Relaxed structures: P-3m1 MgBr2(0001) on F-43m BAs(110)

5 cells of MgBr2(0001) on 4 of BAs(110), with [1-100] along [1-10]; the film is strained by +2.1% and +0.0% in the plane and −0.1% along its normal. The learned potential PET-MAD placed the film on the substrate, for up to three pairs of terminations. DFT then relaxed up to 6 Å on each side of the interface, with the rest of the substrate held and the rest of the film rigid, and the same atoms of each slab alone.

The interface (56 As, 56 B, 30 Br and 15 Mg atoms), relaxed in r2SCAN+rVV10:
157
Lattice="-6.7606 0 0 -3.3803 -9.5609 0 0 0 56" pbc="T T F"
As -6.764 -8.444 7.567
As -3.384 -8.444 7.567
As -6.764 -3.664 7.567
As -3.384 -3.664 7.567
B -8.454 -7.442 8.094
B -5.073 -7.442 8.094
B -5.073 -2.662 8.094
B -1.693 -2.662 8.094
As -8.451 -5.95 9.409
As -5.071 -5.95 9.409
B -6.762 -4.785 9.393
B -3.381 -4.785 9.393
As -5.071 -1.169 9.409
As -1.69 -1.169 9.409
B -3.381 -0.005 9.393
B -0.001 -0.005 9.393
As -6.758 -8.373 11.095
As -3.378 -8.373 11.095
B -8.448 -7.178 11.111
B -5.068 -7.178 11.111
As -6.758 -3.592 11.095
As -3.378 -3.592 11.095
B -5.068 -2.397 11.111
B -1.688 -2.397 11.111
As -8.451 -5.976 12.787
As -5.07 -5.976 12.787
B -6.761 -4.78 12.787
B -3.38 -4.78 12.787
As -5.07 -1.195 12.787
As -1.69 -1.195 12.787
B -3.38 0 12.787
B 0 0 12.787
As -6.761 -8.366 14.477
As -3.38 -8.366 14.477
B -8.451 -7.171 14.477
B -5.07 -7.171 14.477
As -6.761 -3.585 14.477
As -3.38 -3.585 14.477
B -5.07 -2.39 14.477
B -1.69 -2.39 14.477
As -8.451 -5.976 16.167
As -5.07 -5.976 16.167
B -6.761 -4.78 16.167
B -3.38 -4.78 16.167
As -5.07 -1.195 16.167
As -1.69 -1.195 16.167
B -3.38 0 16.167
B 0 0 16.167
As -6.761 -8.366 17.857
As -3.38 -8.366 17.857
B -8.451 -7.171 17.857
B -5.07 -7.171 17.857
As -6.761 -3.585 17.857
As -3.38 -3.585 17.857
B -5.07 -2.39 17.857
B -1.69 -2.39 17.857
As -8.451 -5.976 19.547
As -5.07 -5.976 19.547
B -6.761 -4.78 19.547
B -3.38 -4.78 19.547
As -5.07 -1.195 19.547
As -1.69 -1.195 19.547
B -3.38 0 19.547
B 0 0 19.547
As -6.761 -8.366 21.238
As -3.38 -8.366 21.238
B -8.451 -7.171 21.238
B -5.07 -7.171 21.238
As -6.761 -3.585 21.238
As -3.38 -3.585 21.238
B -5.07 -2.39 21.238
B -1.69 -2.39 21.238
As -8.451 -5.976 22.928
As -5.07 -5.976 22.928
B -6.761 -4.78 22.928
B -3.38 -4.78 22.928
As -5.07 -1.195 22.928
As -1.69 -1.195 22.928
B -3.38 0 22.928
B 0 0 22.928
As -6.761 -8.366 24.618
As -3.38 -8.366 24.618
B -8.451 -7.171 24.618
B -5.07 -7.171 24.618
As -6.761 -3.585 24.618
As -3.38 -3.585 24.618
B -5.07 -2.39 24.618
B -1.69 -2.39 24.618
As -8.453 -5.98 26.313
As -5.071 -5.98 26.313
B -6.762 -4.79 26.293
B -3.382 -4.789 26.294
As -5.071 -1.2 26.313
As -1.692 -1.2 26.314
B -6.762 -0.01 26.293
B -3.381 -0.008 26.294
As -6.763 -8.342 27.997
As -3.382 -8.345 27.996
B -8.454 -7.173 28.002
B -5.071 -7.173 28.001
As -6.762 -3.563 27.995
As -3.382 -3.567 27.999
B -5.071 -2.393 28.001
B -1.693 -2.394 28
B -6.763 -5.064 29.31
B -3.383 -5.07 29.317
B -6.764 -0.287 29.312
B -3.383 -0.285 29.31
As -8.45 -6.07 29.843
As -5.077 -6.07 29.842
As -5.071 -1.289 29.841
As -1.696 -1.29 29.841
Br -6.762 -8.903 33.048
Br -3.388 -7.011 33.103
Br -6.766 -5.059 33.088
Br -3.383 -3.187 33.059
Br -6.77 -1.25 33.126
Mg -4.511 -1.259 34.55
Mg -4.518 -8.902 34.588
Mg -7.9 -6.997 34.553
Mg -4.511 -5.078 34.568
Mg -1.143 -3.17 34.581
Br -5.658 -6.992 36.048
Br -9.008 -8.906 36.056
Br -2.265 -5.083 36.055
Br -5.637 -3.17 36.053
Br -2.281 -1.256 36.053
Br -6.815 -8.909 39.293
Br -3.434 -6.997 39.293
Br -6.815 -5.085 39.293
Br -3.434 -3.172 39.293
Br -6.815 -1.26 39.293
Mg -4.561 -8.909 40.78
Mg -7.941 -6.997 40.78
Mg -4.561 -5.084 40.78
Mg -1.18 -3.172 40.78
Mg -4.561 -1.26 40.78
Br -9.068 -8.909 42.264
Br -5.687 -6.997 42.264
Br -2.307 -5.085 42.264
Br -5.687 -3.172 42.264
Br -2.307 -1.26 42.264
Br -6.839 -8.911 45.504
Br -3.459 -6.999 45.504
Br -6.839 -5.086 45.504
Br -3.459 -3.174 45.504
Br -6.839 -1.262 45.504
Mg -4.591 -8.911 46.987
Mg -7.971 -6.999 46.987
Mg -4.591 -5.087 46.987
Mg -1.21 -3.175 46.987
Mg -4.591 -1.262 46.987
Br -9.096 -8.911 48.48
Br -5.716 -6.998 48.48
Br -2.335 -5.086 48.48
Br -5.716 -3.174 48.48
Br -2.335 -1.262 48.48

The strained slab of P-3m1 MgBr2(0001) alone (30 Br and 15 Mg atoms), relaxed in r2SCAN+rVV10:
45
Lattice="-6.7606 0 0 -3.3803 -9.5609 0 0 0 28.8" pbc="T T F"
Br -6.785 -8.908 6.701
Br -3.405 -6.997 6.7
Br -6.786 -5.088 6.7
Br -3.406 -3.174 6.701
Br -6.787 -1.26 6.701
Mg -4.535 -8.906 8.192
Mg -7.916 -6.996 8.194
Mg -4.536 -5.083 8.193
Mg -1.155 -3.172 8.193
Mg -4.536 -1.257 8.191
Br -9.045 -8.91 9.675
Br -5.662 -6.997 9.676
Br -2.284 -5.085 9.675
Br -5.663 -3.173 9.674
Br -2.281 -1.26 9.672
Br -6.825 -8.912 12.914
Br -3.445 -6.999 12.914
Br -6.825 -5.087 12.914
Br -3.445 -3.175 12.914
Br -6.825 -1.263 12.914
Mg -4.571 -8.911 14.4
Mg -7.951 -6.999 14.4
Mg -4.571 -5.087 14.4
Mg -1.191 -3.175 14.4
Mg -4.571 -1.263 14.4
Br -9.078 -8.912 15.885
Br -5.698 -6.999 15.885
Br -2.317 -5.087 15.885
Br -5.698 -3.175 15.885
Br -2.317 -1.263 15.885
Br -6.85 -8.913 19.124
Br -3.47 -7.001 19.124
Br -6.85 -5.089 19.124
Br -3.47 -3.177 19.124
Br -6.85 -1.265 19.124
Mg -4.601 -8.914 20.607
Mg -7.981 -7.002 20.607
Mg -4.601 -5.089 20.607
Mg -1.221 -3.177 20.607
Mg -4.601 -1.265 20.607
Br -9.106 -8.913 22.1
Br -5.726 -7.001 22.1
Br -2.346 -5.089 22.1
Br -5.726 -3.177 22.1
Br -2.346 -1.264 22.1
